Relaxed structures from a DFT study of the I2 stacking fault on (0001) in a random wurtzite Al0.917B0.083N alloy

They can include metastable forms and reference structures, such as a clean host or a free molecule. Learned potentials proposed many of the starting structures, and made any amorphous part.

The alloy (Al66B6N72), relaxed in r2SCAN:
144
Lattice="9.1938 -5.308 0 0 10.6161 0 1.5323 -0.8847 14.8012" pbc="T T T"
B 7.664 0.881 0.233
Al 9.152 3.453 0.237
Al 7.662 -4.404 0.266
Al 6.164 -1.702 0.292
Al 9.21 -1.692 0.296
Al 1.532 0.88 0.267
Al 4.648 0.872 0.261
Al 6.155 3.508 0.278
Al 3.026 3.57 0.327
Al 1.453 6.147 0.254
Al 4.6 6.206 0.257
Al 3.062 8.839 0.266
N 7.681 0.887 1.901
N 7.688 -4.402 2.144
N 1.534 0.871 2.141
N 4.573 0.907 2.134
N 9.196 3.457 2.142
N 6.095 3.551 2.146
N 4.616 6.213 2.134
N 3.063 8.824 2.145
N 6.19 -1.733 2.171
N 9.374 -1.66 2.195
N 2.878 3.663 2.249
N 1.521 5.992 2.172
Al 6.148 -3.521 2.743
Al 9.235 -3.493 2.73
Al 4.6 -0.875 2.739
Al 7.759 -0.832 2.715
Al 9.197 1.66 2.714
Al 3.029 1.818 2.741
Al 6.151 1.756 2.659
Al 7.666 4.413 2.729
Al 3.04 7.028 2.715
Al 1.517 9.712 2.736
B 1.482 4.46 2.757
Al 4.554 4.451 2.754
N 1.38 4.521 4.481
N 6.149 -3.505 4.624
N 9.203 -3.534 4.608
N 4.614 -0.871 4.622
N 7.839 -0.797 4.645
N 9.179 1.547 4.632
N 6.148 1.745 4.567
N 3.054 1.803 4.624
N 7.671 4.393 4.62
N 4.607 4.451 4.647
N 3.056 7.087 4.6
N 1.491 9.717 4.641
B 9.192 -0.021 5.13
Al 4.591 -2.646 5.227
Al 7.701 -2.64 5.232
Al 3.049 0.011 5.221
Al 6.188 -0.012 5.212
Al 7.685 2.593 5.2
Al 1.504 2.732 5.177
Al 4.621 2.658 5.21
Al 3.007 5.311 5.166
Al 1.492 7.913 5.206
Al 9.155 -5.282 5.267
Al 6.172 5.34 5.269
N 9.202 -0.058 6.847
N 7.666 -2.845 7.127
N 4.593 -2.647 7.121
N 6.154 -0.063 7.104
N 3.033 0.011 7.108
N 7.674 2.642 7.081
N 1.532 2.685 7.078
N 4.64 2.669 7.108
N 3.087 5.31 7.055
N 1.494 7.984 7.087
N 9.016 -5.187 7.198
N 6.305 5.428 7.197
Al 7.706 0.852 7.632
Al 1.506 6.169 7.606
B 7.665 -4.342 7.721
Al 6.18 -1.855 7.738
Al 9.15 -1.811 7.671
Al 1.484 0.92 7.701
Al 4.617 0.867 7.699
Al 3.073 3.548 7.693
Al 6.187 3.585 7.708
Al 9.157 3.586 7.717
Al 4.626 6.197 7.708
Al 3.044 8.844 7.712
N 7.662 -4.218 9.453
N 7.695 0.877 9.527
N 1.488 6.152 9.478
N 6.304 -1.874 9.633
N 9.018 -1.84 9.591
N 4.631 0.849 9.579
N 1.543 0.89 9.566
N 3.026 3.542 9.578
N 6.148 3.568 9.575
N 9.196 3.555 9.593
N 4.56 6.177 9.582
N 3.072 8.817 9.597
Al 9.16 -5.248 10.108
B 7.673 -2.637 10.114
Al 4.596 2.659 10.143
Al 6.155 5.376 10.113
Al 4.644 -2.674 10.167
Al 3.066 -0.014 10.168
Al 6.196 -0.038 10.157
Al 9.191 -0.025 10.169
Al 1.463 2.649 10.154
Al 7.664 2.644 10.163
Al 3 5.325 10.182
Al 1.518 7.895 10.183
N 7.701 -2.64 11.799
N 4.603 -2.657 12.032
N 6.192 0.014 12.042
N 9.366 0.091 12.049
N 1.508 2.65 12.021
N 7.65 2.636 12.043
N 4.57 2.675 12.013
N 6.098 5.329 12.011
N 9.189 5.283 12
N 3.057 -0.036 12.051
N 2.86 5.407 12.095
N 1.514 7.735 12.104
Al 7.662 -4.391 12.558
Al 6.166 -1.787 12.556
Al 9.214 -1.71 12.599
Al 1.522 0.885 12.617
Al 4.612 0.889 12.619
Al 6.116 3.543 12.614
Al 9.202 3.494 12.611
Al 3.018 3.57 12.595
B 1.471 6.142 12.648
Al 4.522 6.194 12.621
Al 3.037 8.776 12.623
Al 7.761 0.876 12.66
N 10.559 0.77 14.368
N 3.068 3.531 14.44
N 7.672 -4.361 14.45
N 6.143 -1.784 14.452
N 9.197 -1.577 14.518
N 7.843 0.785 14.549
N 1.526 0.935 14.501
N 4.629 0.898 14.506
N 6.133 3.519 14.502
N 9.193 3.549 14.488
N 4.546 6.172 14.5
N 3.035 8.816 14.494

The alloy (Al66B6N72), relaxed in r2SCAN:
144
Lattice="9.1938 -5.308 0 0 10.6161 0 -1.5323 -0.8847 14.8042" pbc="T T T"
B 7.661 0.882 0.23
Al 9.154 3.466 0.22
Al 7.66 -4.406 0.264
Al 3.073 -1.775 0.275
Al 6.156 -1.713 0.274
Al 1.53 0.884 0.263
Al 4.652 0.863 0.261
Al 6.159 3.491 0.292
Al 0.01 3.622 0.314
Al 3.028 3.56 0.308
Al 1.457 6.147 0.257
Al 4.6 6.197 0.258
N 7.681 0.893 1.897
N 7.685 -4.405 2.142
N 6.17 -1.76 2.139
N 1.523 0.885 2.136
N 4.576 0.889 2.136
N 4.613 6.188 2.135
N 0.006 8.804 2.112
N 3.088 -1.788 2.163
N 6.098 3.512 2.175
N 2.881 3.641 2.212
N 0.158 3.667 2.23
N 1.528 5.997 2.179
Al 6.14 -3.538 2.737
Al 1.533 -0.892 2.718
Al 7.688 -0.824 2.708
Al 6.151 1.709 2.7
Al 0.028 1.827 2.735
Al 3.03 1.803 2.73
Al 4.543 4.421 2.745
Al 7.658 4.416 2.735
Al 0.007 7.019 2.675
Al 3.048 7.024 2.722
Al 4.636 -0.877 2.78
B 1.531 4.441 2.752
N 1.53 4.452 4.438
N 6.133 -3.543 4.616
N 1.546 -0.868 4.612
N 7.501 -0.767 4.632
N 6.144 1.547 4.637
N -0.022 1.816 4.621
N 3.065 1.758 4.612
N 4.6 4.384 4.629
N 7.628 4.414 4.638
N -0.011 7.085 4.566
N 3.074 7.099 4.608
N 4.767 -0.82 4.695
Al -0.022 5.316 5.148
Al 4.623 -2.66 5.243
Al 7.623 -2.588 5.215
Al -0.013 0.021 5.217
Al 3.116 -0.01 5.228
B 6.137 -0.022 5.198
Al 4.629 2.585 5.206
Al 7.634 2.609 5.203
Al 1.542 2.693 5.172
Al 3.084 5.325 5.22
Al 1.525 7.971 5.21
Al 6.087 5.323 5.27
N 6.128 -0.046 6.881
N 0.051 5.313 7.036
N 4.598 -2.851 7.133
N 7.656 -2.626 7.105
N 3.083 -0.055 7.117
N -0.03 0.021 7.106
N 4.615 2.642 7.087
N 1.57 2.698 7.08
N 7.636 2.68 7.085
N 1.531 7.974 7.108
N 3.23 5.423 7.169
N 5.952 5.425 7.2
Al 4.635 0.858 7.649
Al 7.649 0.862 7.601
Al 7.611 -4.392 7.709
Al 3.112 -1.85 7.738
Al 6.077 -1.81 7.683
Al 1.549 0.888 7.69
Al 0.009 3.557 7.694
Al 3.124 3.591 7.697
Al 6.099 3.582 7.72
Al 1.573 6.204 7.703
B 4.6 6.27 7.714
Al -0.013 8.852 7.709
N 7.624 0.845 9.475
N 4.63 0.88 9.537
N 4.594 6.392 9.451
N 7.67 -4.419 9.572
N 3.237 -1.873 9.633
N 5.951 -1.84 9.597
N 1.563 0.861 9.573
N -0.038 3.547 9.579
N 3.083 3.569 9.568
N 6.135 3.554 9.595
N 1.498 6.18 9.578
N 0.011 8.821 9.594
B 4.606 -2.635 10.117
Al 1.531 2.665 10.147
Al 3.089 5.375 10.113
Al 6.095 5.366 10.109
Al 7.593 -2.658 10.154
Al 0.002 -0.01 10.168
Al 3.127 -0.034 10.153
Al 6.13 -0.022 10.17
Al 4.599 2.648 10.162
Al 7.652 2.588 10.183
Al -0.06 5.328 10.186
Al 1.581 7.943 10.166
N 4.636 -2.642 11.799
N 7.638 -2.657 12.021
N 3.127 0.014 12.037
N 4.585 2.636 12.04
N 1.505 2.676 12.018
N 3.031 5.326 12.012
N 6.125 5.283 12.001
N 1.539 7.957 12.029
N -0.007 -0.035 12.051
N 6.305 0.092 12.05
N 7.645 2.429 12.107
N -0.202 5.408 12.099
Al 7.65 -4.42 12.62
Al 3.1 -1.786 12.551
Al 6.15 -1.71 12.601
B 7.602 0.835 12.65
Al 1.549 0.886 12.619
Al 3.055 3.541 12.618
Al 6.134 3.493 12.611
Al -0.05 3.57 12.601
Al 1.459 6.195 12.627
Al 4.596 6.221 12.556
Al -0.022 8.778 12.624
Al 4.696 0.876 12.657
N 4.605 -4.371 14.445
N 3.078 -1.785 14.442
N 7.496 0.773 14.373
N -0.002 3.529 14.447
N 7.652 -4.366 14.505
N 6.129 -1.578 14.521
N 4.778 0.78 14.546
N 1.568 0.89 14.503
N 3.076 3.509 14.507
N 6.12 3.547 14.487
N 1.484 6.173 14.507
N -0.019 8.818 14.495

The alloy (Al66B6N72), relaxed in r2SCAN:
144
Lattice="9.1938 -5.308 0 0 10.6161 0 0 1.7694 14.8034" pbc="T T T"
B 7.664 0.886 0.23
Al 9.155 3.464 0.214
Al 6.158 -1.715 0.278
Al 1.534 0.885 0.269
Al 4.664 0.873 0.275
Al 6.159 3.503 0.275
Al 0.019 3.612 0.301
Al 3.03 3.565 0.307
Al 1.448 6.152 0.272
Al 4.596 6.203 0.258
Al 7.661 6.2 0.281
Al 3.065 8.838 0.261
N 7.683 0.893 1.898
N 6.171 -1.763 2.145
N 1.536 0.887 2.145
N 6.098 3.543 2.143
N 4.603 6.202 2.136
N 0.012 8.798 2.101
N 3.07 8.824 2.139
N 4.607 0.914 2.162
N 0.179 3.643 2.202
N 2.884 3.654 2.208
N 1.505 6.012 2.21
N 7.685 6.185 2.173
Al 4.607 -0.882 2.738
Al 7.726 -0.849 2.672
Al 9.166 1.729 2.713
Al 0.029 1.815 2.749
Al 3.043 1.819 2.733
Al 6.19 1.77 2.706
Al 4.545 4.434 2.732
Al 3.043 7.036 2.735
Al 6.138 7.075 2.75
Al 1.53 9.724 2.712
B 1.522 4.439 2.751
Al 7.67 4.37 2.755
N 1.516 4.458 4.421
N 9.158 -3.539 4.644
N 4.614 -0.86 4.619
N 7.671 -0.875 4.565
N 3.091 1.789 4.616
N 9.021 1.858 4.632
N 4.596 4.409 4.615
N 6.131 7.046 4.635
N 3.057 7.102 4.635
N 1.526 9.748 4.603
N 6.321 1.827 4.652
N 7.664 4.212 4.67
Al 3.065 0.015 5.223
Al 6.171 -0.001 5.228
Al 9.179 0.04 5.162
Al 4.667 2.637 5.214
B 7.665 2.621 5.194
Al 1.526 2.688 5.171
Al 6.15 5.246 5.22
Al 3.053 5.306 5.177
Al 9.161 5.274 5.218
Al 1.481 7.978 5.2
Al 7.621 -2.623 5.256
Al 4.627 7.988 5.269
N 7.656 2.601 6.879
N 6.138 -0.199 7.123
N 3.066 0.012 7.118
N 4.625 2.589 7.107
N 1.506 2.682 7.071
N 0.01 5.318 7.061
N 3.083 5.321 7.084
N 6.135 5.297 7.098
N 9.159 5.341 7.097
N 1.558 7.973 7.078
N 7.483 -2.532 7.19
N 4.765 8.081 7.196
Al 6.166 3.508 7.65
Al 9.164 3.525 7.618
B 6.133 -1.691 7.718
Al 9.149 -1.744 7.695
Al 4.654 0.799 7.736
Al 7.624 0.834 7.666
Al 1.518 0.896 7.701
Al 3.084 3.524 7.687
Al 1.534 6.203 7.694
Al 4.638 6.237 7.7
Al 7.62 6.244 7.72
Al 3.095 8.86 7.716
N 6.129 -1.566 9.452
N 6.16 3.532 9.538
N 9.148 3.504 9.485
N 4.774 0.779 9.632
N 7.49 0.81 9.588
N 1.543 0.864 9.59
N 0.012 3.542 9.561
N 3.097 3.506 9.571
N 1.488 6.197 9.579
N 4.605 6.221 9.57
N 7.661 6.213 9.594
N 3.027 8.836 9.588
Al 7.628 -2.592 10.107
B 6.141 0.015 10.113
Al 3.058 5.312 10.146
Al 4.621 8.029 10.112
Al 3.113 -0.015 10.167
Al 9.125 -0.008 10.157
Al 1.534 2.644 10.17
Al 4.66 2.616 10.156
Al 7.659 2.628 10.171
Al 9.181 5.248 10.181
Al 6.127 5.301 10.16
Al 1.466 7.981 10.183
N 6.17 0.013 11.801
N 7.658 -2.677 11.997
N 3.072 -0.002 12.031
N 9.17 -0.006 12.025
N 4.659 2.668 12.039
N 3.035 5.328 12.018
N 6.116 5.29 12.039
N 4.565 7.982 12.01
N 1.525 2.622 12.051
N 7.835 2.743 12.05
N 9.177 5.084 12.103
N 1.327 8.061 12.095
Al 9.181 -1.77 12.624
Al 6.13 -1.741 12.558
Al 1.508 0.818 12.621
Al 4.634 0.869 12.556
Al 7.682 0.943 12.604
Al 3.083 3.539 12.623
B 9.134 3.487 12.648
Al 7.667 6.15 12.605
Al 1.483 6.227 12.601
Al 4.585 6.197 12.613
Al 2.988 8.848 12.622
Al 6.228 3.531 12.656
N 9.028 3.426 14.368
N 1.533 6.192 14.447
N 6.141 -1.719 14.451
N 9.183 -1.722 14.509
N 1.51 0.861 14.49
N 4.612 0.874 14.452
N 7.664 1.073 14.525
N 6.315 3.439 14.543
N 3.106 3.545 14.51
N 4.605 6.171 14.499
N 7.657 6.204 14.478
N 3.01 8.824 14.502

The alloy (Al66B6N72), relaxed in r2SCAN:
144
Lattice="9.1938 -5.308 0 0 10.6161 0 -1.5323 0.8847 14.7999" pbc="T T T"
B 7.662 0.882 0.229
Al 9.157 3.454 0.234
Al 7.663 -4.402 0.27
Al 6.164 -1.705 0.287
Al 1.535 0.877 0.276
Al 4.659 0.872 0.271
Al 6.156 3.499 0.292
Al 0.008 3.619 0.318
Al 3.031 3.563 0.32
Al 1.448 6.149 0.276
Al 4.601 6.205 0.261
Al 3.065 8.834 0.266
N 7.679 0.891 1.875
N 7.692 -4.394 2.147
N 4.618 6.21 2.138
N 0.012 8.774 2.135
N 3.072 8.811 2.141
N 6.182 -1.739 2.161
N 1.542 0.865 2.154
N 4.599 0.906 2.154
N 6.1 3.537 2.171
N 2.894 3.647 2.224
N 0.16 3.654 2.23
N 1.509 5.999 2.207
Al 6.149 -3.518 2.747
Al 4.599 -0.886 2.74
Al 7.712 -0.802 2.724
Al 6.191 1.739 2.699
Al 0.048 1.816 2.741
Al 3.045 1.807 2.739
Al 7.676 4.422 2.717
Al -0.039 6.988 2.722
Al 3.042 7.019 2.729
Al 1.538 9.698 2.738
B 1.525 4.428 2.768
Al 4.554 4.452 2.753
N 1.531 4.423 4.4
N 6.156 -3.497 4.622
N 4.589 -0.884 4.607
N 7.638 -0.676 4.65
N 6.316 1.669 4.623
N 0.022 1.792 4.614
N 3.104 1.774 4.61
N 7.683 4.43 4.587
N 4.623 4.455 4.635
N -0.202 6.951 4.633
N 3.035 7.059 4.607
N 1.537 9.682 4.63
Al -0.01 3.599 5.132
Al 3.054 3.569 5.144
Al 1.467 6.161 5.131
Al 7.685 -4.42 5.197
Al 6.122 -1.722 5.232
Al 1.561 0.866 5.213
Al 4.66 0.887 5.185
B 7.636 0.87 5.195
Al 6.167 3.515 5.171
Al -0.026 8.782 5.182
Al 3.096 8.815 5.239
Al 4.608 6.254 5.257
N 7.609 0.853 6.882
N -0.023 3.535 7.034
N 3.05 3.596 7.046
N 1.511 6.178 7.027
N 7.684 -4.434 7.082
N 5.964 -1.851 7.145
N 1.584 0.837 7.115
N 4.599 0.909 7.066
N 6.115 3.584 7.055
N 0.028 8.815 7.063
N 3.241 -1.87 7.157
N 4.607 6.426 7.189
Al 7.644 2.627 7.602
Al -0.045 5.317 7.615
Al 7.62 -2.663 7.671
B 4.604 -2.589 7.698
Al 3.149 -0.059 7.728
Al 6.075 -0.035 7.677
Al 1.534 2.651 7.666
Al 4.586 2.684 7.661
Al 3.074 5.38 7.676
Al 6.122 5.364 7.702
Al 1.576 7.934 7.678
Al 0.016 10.584 7.694
N 7.671 -2.66 9.549
N 4.604 -2.463 9.462
N 7.626 2.612 9.477
N -0.063 5.317 9.528
N 3.242 -0.096 9.634
N 5.966 -0.074 9.602
N 1.552 2.629 9.562
N 4.6 2.668 9.552
N 3.063 5.346 9.558
N 6.133 5.321 9.591
N 1.507 7.945 9.565
N 0.016 10.577 9.591
Al 6.099 -3.483 10.126
B 4.614 -0.87 10.111
Al 1.51 4.437 10.136
Al 3.093 7.147 10.128
Al 1.589 -0.909 10.173
Al 7.593 -0.899 10.156
Al 0 1.749 10.169
Al 3.113 1.739 10.173
Al 6.117 1.753 10.162
Al 4.585 4.433 10.173
Al 7.651 4.353 10.191
Al -0.061 7.091 10.177
N 4.636 -0.87 11.803
N 7.641 -0.892 12.023
N 6.3 1.864 12.046
N 1.496 4.449 12.013
N 4.581 4.414 12.05
N 3.032 7.097 12.02
N 6.13 7.052 12.013
N 1.54 9.724 12.036
N -0.008 1.732 12.051
N 3.118 1.785 12.051
N 7.643 4.197 12.111
N -0.203 7.172 12.093
Al 7.655 -2.653 12.628
Al 4.598 -2.621 12.56
Al 3.101 -0.017 12.559
Al 6.15 0.061 12.594
B 7.599 2.604 12.649
Al 1.543 2.659 12.624
Al -0.053 5.342 12.61
Al 3.047 5.313 12.62
Al 6.136 5.262 12.621
Al 1.454 7.959 12.628
Al -0.025 10.545 12.624
Al 4.693 2.649 12.655
N 7.496 2.54 14.366
N 4.607 -2.595 14.451
N 7.66 -2.601 14.512
N 3.079 -0.013 14.455
N 6.132 0.19 14.514
N 4.778 2.556 14.542
N 1.569 2.661 14.511
N -0.002 5.301 14.458
N 3.073 5.285 14.508
N 6.127 5.317 14.499
N 1.478 7.935 14.506
N -0.025 10.586 14.495

The alloy (Al66B6N72), relaxed in r2SCAN:
144
Lattice="9.1938 -5.308 0 0 10.6161 0 0 -1.7694 14.7995" pbc="T T T"
B 7.662 0.886 0.229
Al 9.155 3.455 0.233
Al 7.661 -4.405 0.269
Al 3.067 -1.784 0.27
Al 6.164 -1.706 0.289
Al 1.532 0.877 0.277
Al 4.664 0.873 0.276
Al 6.16 3.497 0.288
Al 0.009 3.615 0.315
Al 3.03 3.561 0.315
Al 1.45 6.149 0.279
Al 4.601 6.202 0.262
N 7.68 0.899 1.876
N 7.686 -4.399 2.144
N 3.073 -1.81 2.148
N 4.62 6.199 2.139
N 0.006 8.777 2.13
N 6.184 -1.738 2.165
N 1.531 0.867 2.155
N 4.605 0.91 2.16
N 6.107 3.536 2.161
N 0.161 3.649 2.228
N 2.89 3.641 2.218
N 1.513 5.998 2.213
Al 6.147 -3.521 2.745
Al 1.531 -0.919 2.728
Al 4.601 -0.882 2.743
Al 7.721 -0.792 2.713
Al 9.16 1.685 2.719
Al 0.031 1.812 2.749
Al 3.039 1.802 2.734
Al 6.194 1.753 2.715
Al 4.557 4.432 2.741
Al 7.671 4.422 2.726
Al 3.052 7.011 2.739
B 1.523 4.42 2.768
N 1.527 4.412 4.403
N 6.142 -3.493 4.617
N 9.169 -3.522 4.631
N 1.523 -0.934 4.611
N 4.592 -0.875 4.611
N 7.658 -0.642 4.627
N 9.011 1.659 4.626
N 3.085 1.755 4.602
N 4.622 4.401 4.614
N 7.676 4.435 4.602
N 3.067 7.041 4.627
N 6.32 1.704 4.652
Al 9.169 -1.712 5.138
Al 3.044 3.542 5.138
Al 1.483 6.156 5.126
Al 7.634 -4.429 5.239
Al 3.081 -1.796 5.217
Al 6.158 -1.695 5.189
Al 1.529 0.865 5.193
Al 4.656 0.9 5.185
B 7.659 0.914 5.196
Al 6.171 3.549 5.24
Al 9.165 3.478 5.188
Al 4.642 6.173 5.24
N 7.649 0.934 6.861
N 9.144 -1.797 7.046
N 3.029 3.544 7.038
N 1.553 6.164 7.022
N 3.12 -1.816 7.12
N 6.138 -1.746 7.068
N 1.508 0.862 7.082
N 4.609 0.941 7.072
N 0.017 8.826 7.071
N 7.49 -4.519 7.153
N 6.135 3.761 7.176
N 4.773 6.095 7.155
Al 6.153 0.037 7.626
Al 9.161 0.009 7.587
Al 9.146 -5.333 7.683
Al 4.685 -2.71 7.729
Al 7.597 -2.702 7.711
Al 3.084 -0.005 7.683
Al 1.501 2.652 7.669
Al 4.601 2.733 7.678
Al 7.647 2.691 7.654
Al 3.099 5.297 7.673
B 6.132 5.367 7.695
Al 1.547 7.931 7.683
N 6.153 0.019 9.525
N 9.15 -0.011 9.467
N 6.13 5.493 9.462
N 4.778 -2.747 9.636
N 7.492 -2.735 9.622
N 0.006 -0.011 9.558
N 3.095 -0.023 9.575
N 1.478 2.661 9.568
N 4.591 2.697 9.56
N 7.662 2.657 9.553
N 3.032 5.303 9.56
N 1.55 7.93 9.581
B 6.145 -3.523 10.123
Al 4.617 4.497 10.127
Al 7.624 4.469 10.113
Al 9.125 -3.558 10.169
Al 1.538 -0.903 10.17
Al 4.662 -0.91 10.165
Al 7.658 -0.897 10.158
Al 9.183 1.715 10.187
Al 3.05 1.783 10.155
Al 6.118 1.78 10.16
Al 1.464 4.45 10.174
Al 3.121 7.062 10.173
N 6.166 -3.528 11.808
N 9.172 -3.549 12.033
N 4.659 -0.869 12.045
N 7.836 -0.79 12.043
N 3.032 1.792 12.026
N 6.115 1.759 12.039
N 4.56 4.443 12.02
N 7.659 4.392 12.003
N 3.072 7.072 12.037
N 1.527 -0.923 12.053
N 9.176 1.549 12.107
N 1.326 4.523 12.091
Al 9.185 -5.312 12.625
Al 4.634 -2.67 12.561
Al 7.681 -2.593 12.596
Al 3.08 0.001 12.626
B 9.133 -0.05 12.647
Al 7.668 2.607 12.618
Al 1.48 2.69 12.608
Al 4.583 2.658 12.62
Al 2.985 5.308 12.628
Al 6.129 5.338 12.558
Al 1.508 7.892 12.628
Al 6.23 -0.004 12.652
N 6.139 -5.25 14.45
N 9.03 -0.113 14.365
N 9.19 -5.258 14.509
N 4.611 -2.666 14.459
N 7.664 -2.463 14.517
N 6.312 -0.098 14.537
N 3.102 0.003 14.513
N 1.53 2.649 14.457
N 4.607 2.629 14.506
N 7.659 2.663 14.492
N 3.011 5.28 14.507
N 1.508 7.931 14.499

The alloy (Al66B6N72), relaxed in r2SCAN:
144
Lattice="9.1938 -5.308 0 0 10.6161 0 1.5323 0.8847 14.7988" pbc="T T T"
B 7.663 0.884 0.23
Al 9.153 3.458 0.233
Al 6.166 -1.705 0.291
Al 9.203 -1.69 0.314
Al 1.535 0.881 0.275
Al 4.663 0.87 0.277
Al 6.162 3.498 0.294
Al 3.028 3.559 0.317
Al 1.447 6.147 0.274
Al 4.602 6.204 0.264
Al 7.663 6.215 0.268
Al 3.07 8.836 0.273
N 7.682 0.895 1.873
N 9.194 3.476 2.135
N 4.616 6.204 2.143
N 7.691 6.226 2.143
N 6.19 -1.74 2.165
N 9.357 -1.655 2.223
N 1.539 0.873 2.151
N 4.606 0.899 2.161
N 6.112 3.536 2.172
N 2.886 3.637 2.223
N 1.503 5.995 2.207
N 3.078 8.813 2.151
Al 9.236 -3.487 2.741
Al 7.725 -0.795 2.717
Al 6.196 1.741 2.705
Al 9.156 1.689 2.719
Al 3.05 1.797 2.741
Al 4.551 4.433 2.735
Al 7.671 4.441 2.739
Al 3.035 7.012 2.726
Al 6.15 7.096 2.749
Al 1.53 9.704 2.719
Al 4.614 -0.891 2.757
B 1.513 4.417 2.768
N 1.517 4.407 4.422
N 9.203 -3.502 4.614
N 4.623 -0.907 4.636
N 7.667 -0.652 4.632
N 3.117 1.744 4.615
N 6.325 1.674 4.63
N 8.997 1.672 4.628
N 4.613 4.404 4.603
N 7.666 4.48 4.626
N 3.019 7.047 4.602
N 6.14 7.116 4.622
N 1.518 9.696 4.596
Al 3.047 3.538 5.14
Al 1.45 6.152 5.138
Al 6.198 -1.725 5.231
Al 9.159 -1.716 5.172
Al 1.547 0.87 5.191
Al 4.682 0.867 5.208
B 7.661 0.899 5.193
Al 6.166 3.515 5.181
Al 9.155 3.507 5.181
Al 4.592 6.191 5.193
Al 3.069 8.825 5.19
Al 7.674 6.261 5.261
N 7.655 0.898 6.864
N 3.015 3.534 7.044
N 1.468 6.141 7.046
N 6.313 -1.86 7.145
N 9.021 -1.851 7.109
N 1.549 0.871 7.076
N 4.65 0.852 7.109
N 6.131 3.578 7.07
N 9.183 3.574 7.061
N 4.583 6.188 7.076
N 3.098 8.826 7.073
N 7.671 6.42 7.192
Al 7.659 2.646 7.622
Al 1.522 7.947 7.641
B 7.664 -2.589 7.68
Al 3.082 -0.019 7.694
Al 6.222 -0.042 7.676
Al 9.097 -0.041 7.652
Al 1.47 2.643 7.665
Al 4.591 2.658 7.67
Al 3.032 5.306 7.671
Al 6.147 5.37 7.692
Al 9.186 5.357 7.704
Al 4.65 7.949 7.69
N 7.666 -2.462 9.453
N 7.67 2.645 9.522
N 1.531 2.651 9.544
N 1.504 7.934 9.506
N 6.313 -0.087 9.597
N 9.006 -0.075 9.58
N 3.083 -0.028 9.59
N 4.613 2.634 9.565
N 3.013 5.314 9.568
N 6.134 5.339 9.571
N 9.199 5.318 9.592
N 4.577 7.953 9.574
Al 9.157 -3.485 10.123
B 7.674 -0.867 10.094
Al 1.452 4.412 10.149
Al 6.161 7.146 10.131
Al 4.66 -0.898 10.164
Al 6.177 1.737 10.16
Al 9.186 1.75 10.159
Al 3.059 1.757 10.169
Al 4.582 4.434 10.156
Al 7.656 4.416 10.163
Al 3.011 7.097 10.192
Al 1.528 9.671 10.202
N 7.696 -0.868 11.797
N 9.191 -3.563 12.01
N 4.609 -0.887 12.032
N 6.185 1.783 12.041
N 9.365 1.862 12.045
N 1.506 4.418 12.018
N 4.565 4.445 12.026
N 7.648 4.406 12.042
N 6.098 7.096 12.024
N 3.056 1.735 12.052
N 2.865 7.175 12.104
N 1.518 9.51 12.118
Al 7.661 -2.618 12.559
Al 3.044 -0.068 12.628
Al 6.168 -0.015 12.561
Al 9.211 0.061 12.594
Al 1.522 2.657 12.624
Al 4.611 2.655 12.625
Al 3.011 5.341 12.605
Al 6.118 5.31 12.623
Al 9.2 5.262 12.617
Al 4.523 7.964 12.63
Al 7.759 2.646 12.655
B 1.472 7.913 12.652
N 10.56 2.541 14.366
N 7.671 -2.594 14.451
N 6.146 -0.013 14.456
N 9.196 0.191 14.514
N 7.843 2.555 14.541
N 1.53 2.708 14.507
N 4.637 2.657 14.512
N 3.063 5.3 14.454
N 6.14 5.282 14.512
N 9.19 5.32 14.492
N 4.544 7.937 14.511
N 3.043 10.586 14.5
